Relaxed surfaces of PtSbAs (P213)

Miller indices refer to the conventional cell with roughly a = 6.2 Å. A slab's termination, or an adsorbate's site, needn't be the most stable one. Unless it was free, the lattice is the bulk crystal's, which may come from another functional.

A (100) slab (8 As, 8 Pt and 8 Sb atoms), relaxed in r2SCAN:
24
Lattice="6.2607 0 0 0 6.2607 0 0 0 25.1865" pbc="T T F"
Sb 2.254 1.028 7.16
As 0.843 4.172 7.368
Pt 6.215 0.076 8.037
Pt 2.997 3.318 8.239
As 3.861 5.645 8.537
Sb 5.467 2.497 8.586
As 2.337 2.162 10.302
Sb 0.777 5.303 10.284
Pt 3.194 6.166 10.96
Pt 0.027 2.9 11.104
As 5.504 0.582 11.754
Sb 3.862 3.714 11.757
Sb 2.399 0.584 13.429
As 0.757 3.712 13.432
Pt 6.234 6.031 14.082
Pt 3.067 3.035 14.227
Sb 5.484 2.173 14.903
As 3.923 5.292 14.884
As 2.4 2.515 16.649
Sb 0.794 5.627 16.6
Pt 3.263 0.188 16.947
Pt 0.045 3.206 17.149
As 5.418 1.041 17.818
Sb 4.006 4.159 18.026

A (110) slab (12 As, 12 Pt and 12 Sb atoms), relaxed in r2SCAN:
36
Lattice="6.2607 0 0 0 8.854 0 0 0 27.4906" pbc="T T F"
As 2.27 8.074 7.167
As 3.974 3.439 8.153
Pt 6.172 4.434 8.343
Sb 2.283 5.581 8.259
Pt 0.202 8.57 8.419
Sb 0.838 2.151 9.154
Sb 3.901 8.798 9.172
Pt 3.195 2.319 10.343
Sb 5.42 5.594 10.455
Pt 3.035 6.645 10.58
As 0.748 7.654 10.564
As 5.551 2.204 11.368
As 2.361 4.398 11.56
Pt 6.188 0.023 12.574
Sb 2.377 1.088 12.598
Pt 0.059 4.321 12.609
As 3.869 7.806 12.679
Sb 3.882 4.421 13.686
Sb 0.751 6.647 13.804
As 0.738 3.261 14.812
Sb 5.508 1.126 14.893
Pt 3.057 2.19 14.916
Pt 3.19 6.747 14.882
As 5.491 6.67 15.93
As 2.421 0.009 16.122
As 3.878 3.414 16.926
Pt 6.165 4.422 16.91
Sb 2.289 5.473 17.035
Pt 0.065 8.749 17.148
Sb 3.968 0.062 18.337
Sb 0.771 2.269 18.318
Pt 3.332 2.497 19.072
Pt 3.042 6.633 19.147
Sb 5.414 5.487 19.232
As 0.843 7.628 19.337
As 5.401 2.994 20.323

A (201) slab (16 As, 16 Pt and 16 Sb atoms), relaxed in r2SCAN:
48
Lattice="6.2607 0 0 0 13.9994 0 0 0 24.8464" pbc="T T F"
As 5.226 12.876 7.183
As 0.893 9.279 7.636
Sb 0.851 3.556 7.806
Sb 5.452 7.253 7.77
Pt 6.161 1.038 7.903
Pt 3.118 8.398 8.012
Sb 3.62 1.566 8.33
Sb 2.59 12.466 8.378
Pt 0.01 11.268 8.77
Pt 3.172 4.108 9.02
As 3.962 10.306 9.182
As 2.312 6.437 9.25
As 5.547 4.409 9.834
As 0.762 1.018 10.153
Pt 0.062 6.82 10.297
Pt 3.084 0.027 10.485
Sb 0.802 9.405 10.633
Sb 5.515 12.964 10.708
Sb 3.876 7.312 11.195
Sb 2.383 3.765 11.452
Pt 3.22 9.898 11.635
Pt 6.218 2.759 11.699
As 3.919 1.785 12.103
As 2.39 12.249 12.161
As 0.788 6.614 12.743
As 5.52 10.15 12.686
Pt 3.088 5.64 13.148
Pt 0.09 12.501 13.211
Sb 5.514 4.634 13.395
Sb 0.746 1.088 13.652
Sb 2.385 9.435 14.138
Sb 3.932 12.994 14.213
Pt 6.214 8.372 14.361
Pt 3.193 1.579 14.549
As 3.892 7.382 14.693
As 2.416 3.991 15.012
As 5.443 1.962 15.596
As 0.832 12.093 15.665
Pt 0.042 4.292 15.827
Pt 3.14 11.131 16.077
Sb 0.489 6.834 16.516
Sb 5.72 9.933 16.468
Pt 6.248 0.002 16.835
Pt 3.03 7.362 16.943
Sb 3.981 4.844 17.04
Sb 2.322 1.146 17.076
As 4.023 13.12 17.211
As 2.096 9.523 17.664

A (201) slab (16 As, 16 Pt and 16 Sb atoms), relaxed in r2SCAN:
48
Lattice="6.2607 0 0 0 13.9994 0 0 0 24.8464" pbc="T T F"
As 5.267 12.89 7.217
As 0.909 9.294 7.555
Sb 0.827 3.604 7.803
Sb 5.47 7.27 7.796
Pt 6.151 1.084 7.886
Pt 3.116 8.395 8.004
Sb 3.609 1.585 8.314
Sb 2.608 12.457 8.367
Pt 0.021 11.244 8.775
Pt 3.159 4.128 9.012
As 3.963 10.295 9.191
As 2.311 6.457 9.27
As 5.535 4.421 9.842
As 0.756 1.011 10.135
Pt 0.056 6.83 10.313
Pt 3.083 0.029 10.467
Sb 0.796 9.409 10.643
Sb 5.514 12.959 10.7
Sb 3.874 7.318 11.213
Sb 2.381 3.773 11.449
Pt 3.218 9.898 11.641
Pt 6.216 2.757 11.687
As 3.914 1.786 12.087
As 2.39 12.25 12.151
As 5.521 10.149 12.695
As 0.784 6.613 12.76
Pt 3.086 5.642 13.16
Pt 0.087 12.501 13.205
Sb 5.511 4.626 13.397
Sb 0.744 1.081 13.633
Sb 2.384 9.44 14.147
Sb 3.927 12.99 14.204
Pt 6.213 8.37 14.38
Pt 3.187 1.57 14.533
As 3.887 7.389 14.711
As 2.405 3.979 15.005
As 5.441 1.943 15.577
As 0.833 12.104 15.655
Pt 0.029 4.271 15.835
Pt 3.152 11.155 16.071
Sb 0.478 6.815 16.532
Sb 5.738 9.942 16.48
Pt 6.247 0.005 16.843
Sb 3.957 4.796 17.044
Pt 3.021 7.316 16.961
Sb 2.34 1.13 17.05
As 4.04 13.105 17.291
As 2.137 9.509 17.629

A (210) slab (16 As, 16 Pt and 16 Sb atoms), relaxed in r2SCAN with the first 16 atoms held:
48
Lattice="6.2607 0 0 0 13.9994 0 0 0 25.435" pbc="T T F"
Sb 0.75 0.336 10.672
As 2.373 7.339 10.662
Pt 3.185 0.074 11.703
Pt 0.055 6.926 11.654
Sb 5.511 3.193 12.743
Sb 3.881 6.664 12.685
As 3.888 10.183 12.74
As 5.503 13.661 12.695
Pt 6.206 11.224 13.005
Pt 3.075 4.175 13.152
As 0.758 5.216 13.417
Sb 2.38 12.206 13.414
As 2.373 1.739 13.462
Sb 0.75 8.735 13.472
Pt 0.055 1.326 14.454
Pt 3.185 8.473 14.503
Sb 5.397 0.369 7.207
As 4.092 7.372 7.36
Pt 0.084 8.227 7.625
Sb 0.981 5.783 7.75
Pt 2.975 1.209 7.84
Sb 2.385 9.476 7.756
As 2.204 12.878 7.799
As 0.815 2.412 7.851
Pt 0.041 12.59 8.934
Pt 3.277 5.777 9.028
As 5.615 5.238 9.791
Sb 3.827 12.258 9.794
As 3.94 1.795 9.97
Sb 5.47 8.803 9.969
Pt 6.241 2.821 10.222
Pt 3.036 9.785 10.364
Sb 2.409 3.827 10.589
As 0.752 10.823 10.592
As 5.437 7.909 15.402
Sb 3.916 1.021 15.531
As 3.877 4.833 15.489
Sb 5.555 11.676 15.588
Pt 6.207 5.566 15.798
Pt 3.084 12.542 15.864
As 0.902 13.632 16.243
Sb 0.844 3.023 16.388
Sb 2.344 6.801 16.414
As 2.389 10.168 16.378
Pt 0.02 9.528 16.946
Pt 3.379 3.12 17.035
As 5.377 4.225 17.912
Sb 3.966 8.851 18.077
